Relaxed structures: F-43m TaRuSb(110) on Imma SiB3(010)

2 cells of TaRuSb(110) on 1 of SiB3(010), with [001] along [001]; the film is strained by +1.0% and −3.8% in the plane and +1.7% along its normal. The learned potential PET-MAD placed the film on the substrate, for up to three pairs of terminations. DFT then relaxed up to 6 Å on each side of the interface, with the rest of the substrate held and the rest of the film rigid, and the same atoms of each slab alone.

The interface (96 B, 22 Ru, 22 Sb, 32 Si and 22 Ta atoms), relaxed in r2SCAN+rVV10:
194
Lattice="6.1996 0 0 0 8.3524 0 0 0 61.44" pbc="T T F"
Si 6.019 2.188 6.567
Si 3.727 2.213 6.972
Si 3.08 4.143 7.921
Si 6.197 0.407 7.963
B 3.143 0.926 8.456
B 6.157 3.218 8.451
B 6.153 4.951 8.62
B 3.129 7.538 8.587
B 1.695 0.028 8.926
B 1.396 4.169 8.931
B 4.74 4.168 9.034
B 4.545 8.35 9.032
B 0.944 5.649 9.844
B 2.117 6.888 9.833
B 2.136 1.465 9.875
B 4.071 1.456 9.937
B 0.97 2.712 9.873
B 5.238 5.648 9.908
B 4.059 6.876 9.9
B 5.23 2.706 9.953
B 1.664 8.346 10.744
B 1.428 4.192 10.75
B 4.812 4.184 10.839
B 4.476 8.328 10.833
B 3.067 0.897 11.298
B 0.03 3.274 11.298
B 0.025 5.107 11.299
B 3.06 7.417 11.288
Si 3.115 4.177 11.83
Si 6.176 8.349 11.826
Si 2.706 1.936 13.013
Si 0.394 2.24 13.013
Si 0.394 6.112 13.013
Si 2.706 6.417 13.013
Si 6.184 0 14.209
Si 3.116 4.176 14.209
B 3.084 0.926 14.734
B 0.016 3.25 14.734
B 0.016 5.103 14.734
B 3.084 7.426 14.734
B 4.488 0 15.214
B 4.812 4.176 15.214
B 1.681 0 15.279
B 1.419 4.176 15.279
B 4.062 1.463 16.128
B 5.237 2.713 16.128
B 5.237 5.639 16.128
B 4.062 6.89 16.128
B 2.137 1.463 16.168
B 0.963 2.713 16.168
B 0.963 5.639 16.168
B 2.137 6.89 16.168
B 4.519 0 17.017
B 4.781 4.176 17.017
B 1.712 0 17.082
B 1.388 4.176 17.082
B 3.116 0.926 17.562
B 6.184 3.25 17.562
B 6.184 5.103 17.562
B 3.116 7.426 17.562
Si 0.016 0 18.088
Si 3.084 4.176 18.088
Si 3.494 1.936 19.284
Si 5.806 2.24 19.284
Si 5.806 6.112 19.284
Si 3.494 6.417 19.284
Si 0.016 0 20.48
Si 3.084 4.176 20.48
B 3.116 0.926 21.005
B 6.184 3.25 21.005
B 6.184 5.103 21.005
B 3.116 7.426 21.005
B 1.712 0 21.485
B 1.388 4.176 21.485
B 4.519 0 21.55
B 4.781 4.176 21.55
B 2.137 1.463 22.399
B 4.062 1.463 22.439
B 0.963 2.713 22.399
B 5.237 2.713 22.439
B 0.963 5.639 22.399
B 5.237 5.639 22.439
B 2.137 6.89 22.399
B 4.062 6.89 22.439
B 1.681 0 23.288
B 1.419 4.176 23.288
B 4.488 0 23.353
B 4.812 4.176 23.353
B 3.084 0.926 23.833
B 0.016 3.25 23.833
B 0.016 5.103 23.833
B 3.084 7.426 23.833
Si 6.184 0 24.359
Si 3.116 4.176 24.359
Si 2.706 1.936 25.555
Si 0.394 2.24 25.555
Si 0.394 6.112 25.555
Si 2.706 6.417 25.555
Si 3.122 4.164 26.743
Si 6.197 0.009 26.773
B 3.094 0.95 27.294
B 0.023 3.233 27.279
B 0.015 5.095 27.262
B 3.092 7.426 27.282
B 4.819 4.153 27.733
B 1.712 0.009 27.843
B 4.484 0.01 27.756
B 1.423 4.176 27.8
B 5.222 5.627 28.644
B 4.054 1.479 28.703
B 0.987 2.714 28.716
B 5.252 2.703 28.673
B 0.983 5.651 28.667
B 2.177 6.881 28.724
B 4.053 6.881 28.684
B 2.183 1.475 28.752
B 4.512 0.013 29.528
B 4.778 4.149 29.544
B 1.42 4.217 29.572
B 1.788 8.335 29.625
B 6.175 5.095 30.041
B 0.006 3.293 30.103
B 3.159 0.939 30.222
B 3.175 7.391 30.206
Si 0.034 0.029 30.439
Si 3.079 4.23 30.683
Si 5.54 6.338 31.501
Si 0.573 2.068 31.715
Ru 3.391 6.241 32.331
Ru 2.976 2.157 32.373
Ta 5.064 3.866 32.351
Ta 4.923 0.303 32.572
Sb 1.603 4.392 32.979
Sb 1.785 8.217 33.013
Sb 4.503 2.183 34.796
Sb 4.551 6.282 34.792
Ta 1.489 2.134 34.921
Ru 6.135 0.061 35.013
Ru 6.171 4.216 35.036
Ta 1.55 6.321 35.064
Ta 4.63 0.054 37.091
Ru 3.076 2.141 37.059
Ta 4.635 4.228 37.112
Ru 3.079 6.317 37.108
Sb 1.48 0.068 37.157
Sb 1.491 4.212 37.169
Ru 6.181 0.052 39.323
Ta 1.531 2.14 39.325
Sb 4.574 2.14 39.322
Ru 6.181 4.228 39.323
Ta 1.531 6.317 39.325
Sb 4.574 6.316 39.322
Sb 1.474 0.052 41.531
Ta 4.631 0.052 41.533
Ru 3.081 2.14 41.531
Sb 1.474 4.228 41.531
Ta 4.631 4.229 41.533
Ru 3.081 6.316 41.531
Ru 6.181 0.052 43.74
Ta 1.531 2.14 43.742
Sb 4.574 2.14 43.739
Ru 6.181 4.228 43.74
Ta 1.531 6.317 43.742
Sb 4.574 6.316 43.739
Sb 1.474 0.052 45.948
Ru 3.081 2.14 45.949
Sb 1.474 4.228 45.948
Ru 3.081 6.316 45.949
Ta 4.631 0.052 45.951
Ta 4.631 4.229 45.951
Ru 6.181 0.052 48.157
Ta 1.531 2.14 48.159
Sb 4.574 2.14 48.157
Ru 6.181 4.228 48.157
Ta 1.531 6.317 48.159
Sb 4.574 6.316 48.157
Ta 4.624 0.052 50.328
Ru 3.08 2.14 50.335
Ta 4.624 4.228 50.328
Ru 3.08 6.316 50.335
Sb 1.469 0.052 50.381
Sb 1.469 4.229 50.381
Sb 4.579 2.141 52.495
Sb 4.579 6.317 52.495
Ru 6.139 0.053 52.557
Ta 1.528 2.142 52.626
Ru 6.139 4.229 52.557
Ta 1.528 6.318 52.626
Ta 4.632 0.052 54.636
Ru 3.113 2.143 54.624
Ta 4.632 4.228 54.636
Ru 3.113 6.32 54.624
Sb 1.36 0.052 54.954
Sb 1.36 4.229 54.954

The strained slab of F-43m TaRuSb(110) alone (22 Ru, 22 Sb and 22 Ta atoms), relaxed in r2SCAN+rVV10:
66
Lattice="6.1996 0 0 0 8.3524 0 0 0 35.84" pbc="T T F"
Sb 1.393 0.04 6.677
Sb 1.393 4.216 6.677
Ta 4.711 0.04 7.049
Ru 3.189 2.128 7.024
Ta 4.711 4.216 7.049
Ru 3.189 6.304 7.024
Ta 1.656 2.128 9.033
Ta 1.656 6.304 9.033
Ru 0.044 0.04 9.091
Ru 0.044 4.216 9.091
Sb 4.683 2.128 9.154
Sb 4.683 6.304 9.154
Sb 1.569 0.04 11.284
Ta 4.73 0.039 11.319
Ru 3.176 2.128 11.312
Sb 1.569 4.216 11.284
Ta 4.73 4.216 11.319
Ru 3.176 6.304 11.312
Ru 0.077 0.04 13.503
Ta 1.627 2.128 13.505
Sb 4.67 2.127 13.502
Ru 0.077 4.216 13.503
Ta 1.627 6.304 13.505
Sb 4.67 6.303 13.502
Sb 1.57 0.039 15.711
Ta 4.727 0.04 15.713
Ru 3.177 2.128 15.711
Sb 1.57 4.215 15.711
Ta 4.727 4.216 15.713
Ru 3.177 6.304 15.711
Ru 0.077 0.04 17.92
Ta 1.627 2.128 17.922
Sb 4.67 2.127 17.919
Ru 0.077 4.216 17.92
Ta 1.627 6.304 17.922
Sb 4.67 6.303 17.919
Sb 1.57 0.039 20.128
Ta 4.727 0.04 20.131
Ru 3.177 2.128 20.129
Sb 1.57 4.215 20.128
Ta 4.727 4.216 20.131
Ru 3.177 6.304 20.129
Ru 0.077 0.04 22.337
Ta 1.627 2.128 22.339
Sb 4.67 2.127 22.337
Ru 0.077 4.216 22.337
Ta 1.627 6.304 22.339
Sb 4.67 6.303 22.337
Ta 4.72 0.039 24.508
Ru 3.175 2.127 24.515
Ta 4.72 4.215 24.508
Ru 3.175 6.304 24.515
Sb 1.565 0.04 24.561
Sb 1.565 4.216 24.561
Ru 0.035 0.04 26.737
Sb 4.674 2.129 26.675
Ru 0.035 4.217 26.737
Sb 4.674 6.305 26.675
Ta 1.624 2.129 26.806
Ta 1.624 6.305 26.806
Ta 4.728 0.039 28.816
Ru 3.209 2.131 28.804
Ta 4.728 4.215 28.816
Ru 3.209 6.307 28.804
Sb 1.456 0.04 29.134
Sb 1.456 4.216 29.134
